Relaxed structures from a DFT study of N on O's site in amorphous In-Ga-Zn oxide (In:Ga:Zn = 1:3:2)

They can include metastable forms and reference structures, such as a clean host or a free molecule. Learned potentials proposed many of the starting structures, and made any amorphous part.

A periodic cell (Ga36In12NO95Zn24, charge -1), relaxed in HSE06:
168
Lattice="12.9185 0 0 0 12.9185 0 0 0 12.9185" pbc="T T T"
O 2.475 2.274 0.043
Ga 10.37 4.833 0.275
O 10.702 11.801 0.327
O 2.123 5.175 0.37
O 6.689 3.016 0.5
Zn 4.785 8.814 0.479
O 4.691 10.814 0.605
O 7.18 12.293 0.575
Ga 11.084 1.747 0.903
Zn 7.44 6.24 0.857
O 1.307 7.893 0.896
O 11.418 3.567 1.162
O 0.609 10.813 1.215
In 2.7 11.3 1.162
O 11.464 8.099 1.301
O 9.233 5.629 1.423
O 8.559 9.822 1.448
O 12.563 0.77 1.476
O 5.581 5.428 1.461
Ga 12.104 11.915 1.496
In 8.987 12.086 1.462
Zn 1.463 1.565 1.656
Ga 5.673 12.209 1.712
O 9.719 1.153 1.958
Ga 5.685 3.673 1.962
Ga 0.025 7.36 2.115
O 2.57 0.106 2.325
Zn 10.268 9.237 2.323
In 2.296 4.739 2.402
O 7.291 7.337 2.408
O 4.79 8.322 2.354
O 5.977 0.907 2.583
O 1.011 3.15 2.683
O 3.979 3.328 2.708
O 0.147 5.643 2.687
Zn 6.942 9.193 2.741
Ga 12.285 3.966 2.787
Ga 5.378 6.657 2.827
O 2.622 10.166 2.927
O 11.418 10.83 2.933
O 5.94 10.892 3.065
Zn 8.973 6.52 3.179
Zn 2.911 8.207 3.251
O 3.282 6.237 3.405
Zn 0.651 10.28 3.416
O 6.718 3.612 3.51
O 8.726 11.748 3.475
O 0.596 8.333 3.573
Zn 9.987 1.746 3.849
O 9.909 8.115 3.834
Ga 6.729 1.782 3.97
O 11.04 3.487 4.054
Zn 4.26 10.368 4.074
Ga 2.414 12.713 4.137
Ga 10.334 11.581 4.284
Ga 3.762 2.63 4.415
O 5.939 6.299 4.536
Zn 7.187 11.28 4.535
O 11.127 0.245 4.612
O 0.802 11.9 4.603
O 8.812 5.311 4.742
O 8.306 1.629 4.827
O 2.368 1.483 4.855
O 7.349 9.23 4.879
O 3.882 12.02 4.914
Ga 7.022 4.846 4.954
O 3.923 8.697 5.021
Zn 12.859 7.414 5.124
O 5.321 1.919 5.251
Ga 9.146 8.853 5.306
Ga 10.461 4.704 5.383
Zn 3.206 5.734 5.374
O 3.077 3.857 5.594
O 9.929 10.514 5.717
Ga 12.604 12.917 5.666
O 11.763 5.946 5.752
In 5.768 8.069 5.862
O 1.535 6.672 6.125
O 6.718 12.242 6.099
Zn 4.761 0.11 6.228
O 12.53 8.901 6.417
O 12.784 1.556 6.54
O 6.326 4.266 6.535
Zn 8.016 0.802 6.558
In 1.862 2.435 6.731
O 4.214 6.689 6.782
O 9.471 7.853 6.797
In 2.763 8.193 6.813
O 10.337 3.87 7.035
O 2.281 10.216 7.016
O 9.792 0.345 7.144
Ga 5.476 2.736 7.142
Zn 0.257 5.52 7.141
O 6.895 6.951 7.203
O 12.467 11.804 7.323
O 3.873 1.606 7.365
O 5.472 9.646 7.378
Ga 0.511 10.191 7.352
In 10.867 1.994 7.64
Ga 6.408 11.21 7.625
In 10.134 11.337 7.709
O 0.84 3.864 7.839
In 11.328 8.002 7.847
O 6.827 1.65 7.911
In 5.481 5.734 8.078
Ga 8.304 7.472 8.154
O 4.865 12.214 8.168
O 8.025 11.161 8.423
O 4.79 3.847 8.583
Zn 10.528 5.037 8.609
In 3.833 10.387 8.62
O 12.137 6.319 8.67
O 1.649 1.429 8.797
Zn 0.178 0.09 8.866
Ga 3.412 0.625 8.903
N 10.386 9.519 8.894
O 3.009 8.461 8.952
O 0.264 9.428 9.092
O 9.072 6.151 9.174
O 11.993 1.637 9.361
O 9.294 2.177 9.43
Ga 0.432 2.957 9.398
O 2.609 11.915 9.467
Ga 7.554 1.658 9.609
O 7.757 8.505 9.654
Ga 8.799 10.213 9.842
O 5.536 6.819 9.919
O 11.524 4.043 9.976
Ga 1.585 8.508 10.076
Ga 11.681 10.23 10.119
O 10.234 11.632 10.09
Ga 4.876 3.183 10.261
O 5.252 10.209 10.322
Ga 6.011 8.527 10.416
O 4.019 1.53 10.452
O 6.719 3.126 10.533
O 12.792 11.822 10.517
Zn 12.704 5.582 10.615
Ga 10.459 2.743 10.716
O 1.108 3.941 10.789
Zn 8.354 6.707 10.831
O 7.075 0.482 10.938
O 1.201 6.967 10.996
Ga 1.632 11.489 10.952
O 4.128 4.289 11.484
O 1.85 9.748 11.467
O 8.018 10.57 11.479
Zn 10.964 12.646 11.46
O 11.853 9.142 11.64
In 6.141 11.623 11.62
Zn 5.053 6.038 11.682
O 10.948 1.542 12.01
O 9.357 3.814 11.963
Ga 2.398 3.855 12.045
Ga 7.514 3.897 12.009
O 7.101 5.677 11.951
Ga 3.451 0.961 12.171
O 11.438 5.988 12.192
O 9.202 7.852 12.163
O 6.434 8.473 12.307
O 2.298 12.459 12.329
O 3.892 7.416 12.374
Ga 10.995 7.742 12.461
Ga 2.187 6.882 12.573
Ga 8.09 9.214 12.703
Zn 6.721 1.231 12.771
Zn 0.441 9.38 12.843
O 4.984 0.324 12.864
